Relaxed structures: amorphous Ta50Pb25Ti25 oxide

A learned potential made each cell by melting and quenching, and DFT then relaxed it at 0 K.

A cell of the glass, with its volume free (O64Pb8Ta16Ti8), relaxed in r2SCAN+rVV10:
96
Lattice="11.3192 0 0 0 11.3192 0 0 0 11.3192" pbc="T T T"
Ti 5.4 3.041 0.05
O 4.438 4.755 0.423
O 5.208 7.403 0.384
Pb 0.009 6.165 0.525
Pb 7.747 7.31 0.517
O 9.666 8.827 0.473
O 3.102 8.961 0.597
O 7.142 3.173 0.714
O 7.258 10.323 0.902
O 9.231 5.364 1.058
O 1.964 4.48 1.325
Pb 3.354 0.532 1.365
O 10.013 11.118 1.352
O 4.38 2.721 1.774
Ta 8.195 4.094 1.919
Ti 4.202 8.465 1.931
O 4.98 10.231 2.063
O 6.934 5.619 2.308
O 9.469 2.752 2.445
Ta 3.482 4.286 2.382
Ta 10.069 9.502 2.37
O 0.053 8.174 2.468
O 4.031 6.262 2.621
Ta 6.775 10.138 2.821
O 8.32 8.93 2.856
O 7.885 0.373 3.143
O 5.923 8.175 3.079
O 3.026 8.703 3.256
O 7.561 3.454 3.722
Ta 5.742 6.334 3.651
O 3.029 0.526 3.802
O 2.648 3.43 3.844
Pb 1.489 7.257 3.806
Ti 8.691 1.861 3.873
O 5.087 4.434 3.909
O 10.34 10.23 4.127
O 6.042 10.666 4.584
O 9.824 5.322 4.894
O 7.036 5.681 4.988
Ta 2.956 1.795 5.107
O 9.924 1.786 5.2
Ta 6.228 3.524 5.214
O 4.733 6.833 5.314
O 7.265 1.821 5.397
O 4.773 2.359 5.401
O 8.958 8.006 5.385
Pb 3.815 9.885 5.393
Pb 0.629 4.539 5.576
O 0.426 8.426 5.57
Ti 8.653 6.243 5.745
O 1.173 2.23 5.77
Ta 10.043 9.517 5.89
Ta 6.82 0.083 6.288
O 8.421 10.513 6.343
O 3.155 0.532 6.507
O 3.1 4.556 6.58
O 11.127 11.019 6.622
Ta 10.978 1.554 6.809
Ta 3.916 6.132 6.849
O 6.272 4.196 6.963
O 2.509 7.34 6.955
O 5.523 10.353 7.073
O 10.679 3.588 7.338
Ti 0.702 7.724 7.251
O 0.016 6.077 7.503
O 8.484 5.772 7.574
O 10.226 8.628 7.688
O 6.739 1.212 7.922
O 9.505 1.369 8.077
O 0.961 1.5 8.418
O 5.022 6.143 8.377
Ti 10.178 4.906 8.525
Ti 6.977 4.975 8.583
Pb 4.238 0.131 8.659
O 1.039 8.798 8.702
Ti 8.08 1.931 8.92
O 3.794 9.196 8.97
O 8.383 3.79 9.069
O 5.685 4.029 9.744
Ta 10.405 8.599 9.703
O 8.554 9.452 9.735
O 9.936 6.814 9.81
O 11.201 4.495 9.948
Ta 0.777 0.573 10.015
O 6.857 6.241 9.972
O 3.067 6.732 10.13
Ta 2.504 8.617 10.135
O 10.617 10.75 10.1
O 2.193 10.765 10.284
Pb 1.938 3.724 10.371
Ta 4.9 6.074 10.437
O 8.237 1.074 10.499
O 4.805 1.496 10.855
O 0.634 8.293 10.918
Ta 8.772 10.697 11.163
O 1.057 1.848 11.305

A cell of the glass, with its volume free (O64Pb8Ta16Ti8), relaxed in r2SCAN+rVV10:
96
Lattice="11.0763 0 0 0 11.0763 0 0 0 11.0763" pbc="T T T"
Pb 9.894 3.972 0.288
O 0.07 8.318 0.29
O 4.888 5.609 0.432
O 0.522 2.15 0.532
Pb 8.676 8.322 0.59
O 1.142 10.661 0.847
O 7.264 4.381 0.992
Ta 3.077 10.759 1.011
Ta 10.455 0.821 1.188
O 2.62 4.028 1.183
O 2.85 8.874 1.329
O 6.598 9.236 1.383
O 9.087 2.14 1.523
O 2.793 1.426 1.771
Ta 7.052 2.395 1.799
Ta 0.891 8.665 1.896
O 9.439 5.83 1.964
O 1.495 6.796 2.082
O 5.22 2.648 2.204
Ti 1.575 2.839 2.233
O 0.141 4.098 2.232
O 4.483 10.949 2.339
Pb 4.159 6.814 2.364
O 10.275 10.274 2.372
Ti 7.779 5.249 2.533
O 7.081 0.725 2.701
Ta 6.124 10.079 2.87
O 0.285 1.407 3.021
O 6.647 6.514 3.039
Ta 0.13 5.822 3.096
O 10.733 7.839 3.264
Ti 4.061 1.785 3.362
O 7.696 3.606 3.403
O 1.599 9.883 3.444
O 5.15 8.604 3.749
O 2.574 2.765 3.766
Ta 0.161 10.875 4.083
O 1.494 5.163 4.273
O 7.326 9.713 4.383
O 4.012 5.819 4.746
O 10.07 5.849 4.672
O 4.467 0.605 4.769
O 5.03 2.98 4.789
Ti 6.524 7.566 4.858
O 10.042 9.661 5.09
O 9.713 1.075 5.326
O 8.288 7.631 5.39
Ta 10.185 7.669 5.377
O 1.153 7.506 5.545
Ti 8.212 10.826 5.54
O 6.651 5.572 5.58
O 1.152 0.233 5.704
O 7.067 1.21 5.74
Pb 8.188 3.3 5.727
Pb 3.637 9.399 5.676
Ta 5.098 4.561 5.782
Ta 2.262 5.994 5.833
O 5.767 8.094 6.3
Ta 5.139 1.474 6.469
Ti 10.989 1.095 6.706
O 3.336 2.007 6.933
O 3.511 4.583 6.883
O 3.416 7.16 6.95
O 5.189 10.65 6.967
O 5.978 3.255 7.087
O 8.151 10.098 7.142
O 0.54 2.656 7.249
O 1.217 5.135 7.187
O 10.148 7.385 7.233
Ti 2.23 3.332 7.602
Pb 7.734 7.756 7.924
O 10.352 0.146 8.073
O 3.344 9.488 8.144
O 5.311 1.29 8.573
O 8.061 1.57 8.596
O 5.285 6.222 8.819
Ta 3.573 7.505 8.79
Pb 0.117 6.224 8.87
O 1.614 7.802 8.881
Ta 4.895 10.383 8.926
Ta 8.604 10.827 9.019
Ti 6.61 2.497 9.31
O 7.467 4.168 9.287
O 2.392 3.39 9.381
O 9.276 9.03 9.401
O 6.798 10.233 9.362
Pb 0.698 9.738 9.497
O 4.832 8.587 9.791
O 2.853 6.012 9.908
O 5.081 3.625 10
Ta 6.327 5.439 10.187
O 3.788 0.006 10.411
O 7.634 6.725 10.433
O 9.509 0.176 10.744
Ta 3.476 4.407 10.655
O 6.84 1.897 11.053

A cell of the glass, with its volume free (O64Pb8Ta16Ti8), relaxed in r2SCAN+rVV10:
96
Lattice="11.2229 0 0 0 11.2229 0 0 0 11.2229" pbc="T T T"
O 1.24 2.374 0.21
O 7.396 3.722 0.219
O 0.392 7.262 0.236
O 5.307 8.202 0.208
O 4.025 3.486 0.306
O 9.288 5.815 0.297
Ti 7.437 5.394 0.807
Ta 1.191 9.068 0.845
O 0.558 10.879 0.759
O 5.586 5.696 1.02
O 10.105 1.438 1.144
O 3.017 9.567 1.067
Ta 6.612 9.224 1.178
Pb 6.021 1.756 1.294
Pb 10.674 3.715 1.29
O 10.352 9.016 1.3
O 7.859 7.652 1.364
Ta 3.759 5.03 1.514
Ti 9.988 7.159 1.472
O 3.181 1.208 1.627
Ta 9.819 10.888 1.633
O 5.332 10.539 1.797
O 8.005 10.531 1.83
O 1.906 4.541 1.92
O 10.967 5.971 2.493
O 1.281 8.118 2.631
Ta 3.619 10.901 2.639
O 7.635 5.398 2.724
O 3.352 6.403 2.847
O 4.397 3.802 2.961
O 6.198 8.463 3.11
O 1.761 10.587 3.119
Ta 1.499 6.05 3.316
Ta 7.641 7.159 3.427
O 9.39 7.689 3.407
O 10.348 10.817 3.446
Pb 2.515 2.649 3.606
O 9.894 2.963 3.594
O 4.29 0.719 4.061
O 3.632 9.217 4.174
Ta 1.747 9.059 4.322
O 1.52 4.659 4.548
O 7.091 2.89 4.693
O 8.348 0.532 4.868
Pb 5.524 4.498 4.87
O 1.409 7.262 4.913
Ta 8.899 2.449 4.994
Ti 5.308 8.343 5.01
O 6.798 7.054 5.106
Ta 10.019 10.784 5.3
O 0.669 10.089 5.521
Pb 5.9 0.838 5.75
O 5.856 9.677 5.863
O 9.231 9.239 5.996
O 10.328 1.232 6.187
O 4.186 7.366 6.169
O 4.566 2.911 6.382
O 9.313 3.527 6.516
Pb 0.742 5.221 6.702
O 3.026 4.94 7.156
Pb 1.795 1.154 7.545
O 0.585 3.082 7.618
Ti 3.629 6.642 7.707
O 8.443 6.754 7.752
Ta 9.111 8.51 7.817
O 11.026 8.569 7.864
Ti 4.282 3.694 7.976
Ta 10.027 2.54 8.082
O 1.902 7.019 8.344
O 8.057 9.952 8.316
O 8.331 1.513 8.466
O 10.989 0.782 8.598
O 4.852 5.433 8.705
O 5.914 3.091 8.835
O 8.727 4.129 8.926
O 3.137 2.677 8.976
O 4.478 7.811 9.005
O 10.827 5.774 9.176
Ti 8.959 5.964 9.401
Ta 0.401 7.539 9.405
Ti 7.439 2.884 9.637
O 9.562 7.898 9.714
Ti 8.086 11.146 9.764
O 1.94 0.56 9.885
O 10.315 2.637 10.045
Pb 3.929 9.92 10.094
O 7.077 6.177 10.229
O 1.498 9.016 10.168
Ta 5.113 6.583 10.329
Ta 0.089 1.028 10.535
O 9.659 10.939 10.626
O 7.303 1.33 10.692
O 6.976 9.994 10.705
O 4.607 0.894 10.755
Ta 3.093 1.986 10.84
O 3.425 6.078 11.078

A cell of the glass, with its volume free (O64Pb8Ta16Ti8), relaxed in r2SCAN+rVV10:
96
Lattice="11.211 0 0 0 11.211 0 0 0 11.211" pbc="T T T"
O 0.068 0.495 0.129
O 7.489 1.523 0.347
Ta 3.861 10.575 0.374
O 1.464 2.435 0.747
O 0.373 6.6 0.721
Ti 4.585 7.388 0.686
Pb 2.242 5.106 0.891
O 6.374 6.769 0.916
O 5.679 11.048 0.863
Ti 7.513 10.601 0.983
O 4.92 2.685 1.273
O 9.134 5.367 1.264
O 3.551 8.964 1.489
O 2.872 0.326 1.646
Ta 9.052 2.016 1.577
Ti 0.153 8.275 1.627
Ta 8.127 6.954 1.725
O 7.501 8.989 1.94
O 8.832 0.172 1.98
Ta 1.037 0.756 2.037
O 3.832 6.616 2.225
O 0.484 10.193 2.236
O 9.844 7.871 2.374
O 10.707 1.933 2.54
O 8.044 3.055 2.756
Ta 4.445 2.987 3.042
O 1.461 7.801 2.98
O 2.9 3.967 3.2
Ta 3.316 8.209 3.343
O 5.174 8.877 3.37
O 7.607 6.934 3.53
O 1.569 0.984 3.883
O 4.205 1.407 3.93
Ta 6.928 8.824 3.936
O 5.809 3.853 4
O 7.07 10.72 4.147
O 2.768 9.81 4.404
Ta 7.5 3.146 4.685
Pb 0.146 9.296 4.745
O 8.58 1.57 4.857
Ti 3.169 0.255 5.018
Pb 2.153 5.28 5.02
O 3.727 7.27 4.95
O 8.736 9.073 5.032
Pb 11.136 1.996 5.156
O 8.555 4.423 5.327
Ta 8.481 10.944 5.509
O 6.307 7.965 5.568
O 10.345 11.14 5.822
O 4.751 0.003 6.023
Pb 8.593 6.661 6.232
O 6.565 2.427 6.312
O 4.032 5.136 6.287
O 0.26 7.594 6.288
O 1.418 3.51 6.409
Ta 5.028 6.782 6.417
O 2.156 0.749 6.512
O 7.455 11.105 7.041
Ta 5.788 0.997 7.247
O 6.501 5.835 7.177
O 10.684 5.368 7.546
O 4.242 2.116 7.758
O 4.427 7.715 7.91
Ta 0.691 3.988 8.041
Ta 0.651 7.024 7.98
Ti 2.739 1.075 8.215
O 1.929 5.649 8.177
O 3.704 10.632 8.335
O 8.208 8.02 8.426
O 10.718 2.597 8.521
Pb 4.07 4.342 8.585
O 1.809 8.42 8.551
O 10.522 9.913 8.812
Ti 3.521 8.988 9
O 6.228 0.952 9.129
Pb 8.522 2.821 9.143
O 2.096 2.959 9.104
O 1.218 0.724 9.235
O 10.605 7.151 9.445
Pb 6.823 6.338 9.485
O 8.734 5.032 9.693
Ta 9.276 8.797 9.718
O 5.948 3.488 10.063
Ti 0.579 10.37 10.121
O 0.283 4.473 10.243
Ti 0.552 2.224 10.449
O 3.953 0.995 10.466
O 4.702 8.958 10.491
O 2.352 9.889 10.505
O 8.137 10.053 10.609
Ta 5.703 1.842 10.808
Ta 10.143 5.696 10.823
O 3.773 6.361 10.753
O 8.804 7.408 11.077
O 9.872 2.674 11.166
O 10.876 9.097 11.177

A cell of the glass, with its volume free (O64Pb8Ta16Ti8), relaxed in r2SCAN+rVV10:
96
Lattice="11.2314 0 0 0 11.2314 0 0 0 11.2314" pbc="T T T"
O 4.197 9.699 0.005
O 5.542 1.235 0.212
Ti 5.877 6.621 0.483
O 7.692 7.754 0.541
O 0.499 10.056 0.655
Ti 2.519 6.426 1.004
Ta 10.213 11.188 1.044
O 1.924 4.722 1.112
O 4.314 5.936 1.087
Ta 0.906 3.207 1.654
Ta 7.168 9.133 1.733
O 0.77 7.061 1.774
O 5.546 8.07 1.803
O 2.822 8.242 1.782
O 2.582 2.229 1.853
O 8.664 10.515 1.929
O 10.744 1.576 2.02
O 5.864 10.527 2.078
Ta 0.975 8.999 2.299
Ta 4.135 9.603 2.326
Pb 6.464 1.489 2.351
O 2.629 10.762 2.358
O 10.993 4.561 2.534
O 10.32 8.363 2.824
O 11.015 10.581 2.99
O 8.865 6.047 3.092
Ti 10.567 6.426 3.062
Pb 8.92 3.839 3.294
Ta 2.768 1.351 3.544
O 7.729 8.805 3.51
O 4.641 0.892 3.66
O 0.991 2.589 3.699
O 4.291 9.135 4.039
Ta 9.319 9.808 4.022
Ti 11.149 1.052 4.14
O 1.514 8.847 4.055
O 9.254 0.443 4.231
O 1.56 0.312 4.541
O 6.282 2.963 4.458
O 0.077 6.479 4.808
O 3.392 2.625 4.938
Pb 2.11 4.826 5.017
O 9.611 4.379 5.376
O 10.579 9.14 5.37
Ta 5.153 1.91 5.548
O 2.634 7.06 5.679
O 6.369 0.39 5.848
Ta 1.222 8.257 5.846
O 10.944 1.355 5.944
O 8.316 9.78 5.858
Pb 4.612 8.316 6.072
Pb 7.013 4.637 6.186
O 8.931 7.042 6.42
O 5.052 5.877 6.514
O 3.898 0.613 6.606
Ta 10.393 5.58 6.555
O 2.27 9.553 6.724
O 0.862 4.706 6.907
Ti 9.445 8.67 6.93
O 5.616 2.916 7.064
O 0.024 7.515 7.255
Ta 7.455 11.024 7.255
O 8.786 0.974 7.439
Ti 10.727 0.734 7.58
O 10.559 10.11 7.914
O 1.402 0.859 8.027
Ta 2.961 11.039 7.955
O 9.509 5.069 8.132
O 3.562 7.374 8.208
O 7.938 9.322 8.241
Ta 4.853 5.932 8.383
O 6.683 5.293 8.605
O 4.568 9.756 8.637
O 10.638 2.31 8.685
O 6.45 0.398 8.798
Pb 1.608 3.209 8.834
O 3.882 4.52 8.939
O 3.763 0.8 9.442
Pb 5.81 2.914 9.433
O 2.093 9.627 9.35
O 8.148 3.253 9.572
O 8.842 7.169 9.577
Pb 0.108 8.491 9.686
Ta 8.413 5.276 9.789
Ta 3.537 8.502 9.783
O 5.278 7.217 10.058
Ti 8.145 8.836 10.1
Ti 9.812 2.74 10.23
Ta 5.287 11.077 10.278
O 2.376 7.134 10.582
O 9.51 9.744 10.724
O 9.779 4.59 10.871
O 6.821 9.918 10.927
O 9.401 1.149 11.055
O 0.412 2.786 11.115
O 7.003 5.293 11.221

A cell of the glass, with its volume free (O64Pb8Ta16Ti8), relaxed in r2SCAN+rVV10:
96
Lattice="11.3145 0 0 0 11.3145 0 0 0 11.3145" pbc="T T T"
O 5.806 10.357 0.254
Ti 10.952 10.89 0.318
O 3.399 3.079 0.554
O 8.292 8.885 0.582
Ta 10.881 3.009 0.689
O 7.136 4.013 0.747
Ti 5.114 4.113 0.661
O 9.043 6.153 0.821
O 0.03 1.234 1.061
O 8.287 0.1 1.353
Ti 9.731 7.745 1.389
O 0.555 4.428 1.515
O 5.055 6.074 1.53
O 10.435 9.73 1.541
O 0.173 7.189 1.621
O 3.579 9.681 1.701
O 9.481 3.293 2
O 5.082 1.09 2.092
Ti 8.62 4.908 2.055
Ti 5.113 10.662 2.072
O 4.933 3.85 2.569
Ti 8.56 9.993 2.573
Ta 0.857 5.872 2.801
Pb 3.081 2.427 2.868
O 2.506 7.282 2.86
O 6.636 9.759 2.877
O 9.006 8.121 2.983
O 2.637 4.924 3.081
O 10.091 5.529 3.228
Ta 4.174 6.061 3.169
O 7.433 5.238 3.398
Ta 2.906 9.145 3.438
Pb 6.526 2.518 3.478
O 1.386 10.173 3.549
O 4.677 7.946 3.797
O 4.339 10.485 3.978
O 0.512 3.976 4.205
O 8.952 10.491 4.195
O 10.682 0.975 4.636
O 0.55 6.557 4.588
Ti 5.936 9.182 4.614
O 5.107 5.575 4.727
O 4.839 1.873 4.914
O 7.059 7.883 5.142
O 2.012 1.861 5.151
Ta 10.498 5.203 5.195
Ta 0.171 2.446 5.308
Ta 6.96 5.647 5.25
Pb 9.442 8.382 5.279
O 6.629 10.928 5.278
O 2.629 8.895 5.477
O 8.873 6.063 5.59
O 6.967 3.855 5.728
Pb 1.005 10.64 5.697
O 9.914 3.48 5.832
Pb 8.585 0.765 5.884
Ta 4.987 0.378 6.013
O 4.927 9.566 6.331
O 2.627 4.011 6.672
O 3.564 6.606 6.678
O 3.219 0.46 6.864
O 0.148 5.491 6.856
Ti 2.412 2.178 7.025
O 0.631 2.078 7.212
O 6.557 6.095 7.176
Ta 3.518 8.467 7.156
O 9.731 10.487 7.241
Ta 1.965 5.701 7.317
O 5.778 1.172 7.514
Pb 5.667 3.805 7.619
O 8.651 7.929 7.749
O 1.68 7.66 7.869
Ta 6.828 7.497 8.442
O 5.01 8.074 8.444
O 2.865 9.681 8.578
Ta 9.381 9.436 8.693
O 7.535 3.648 8.833
O 3.16 2.493 8.899
O 2.107 5.232 9.083
O 10.887 8.492 9.313
O 7.478 9.483 9.308
Pb 4.793 0.762 9.65
Ta 1.496 8.763 9.582
O 6.845 6.653 9.988
O 7.383 0.957 10.179
Ta 2.684 3.748 10.23
O 9.617 10.691 10.282
Ta 7.57 2.864 10.452
O 5.574 2.79 10.593
O 0.919 3.26 10.567
O 9.488 2.966 10.721
O 4.163 5.09 10.65
O 2.282 7.629 10.706
O 1.062 10.29 10.723
Pb 4.631 7.513 11.044
Ta 7.619 10.51 11.103
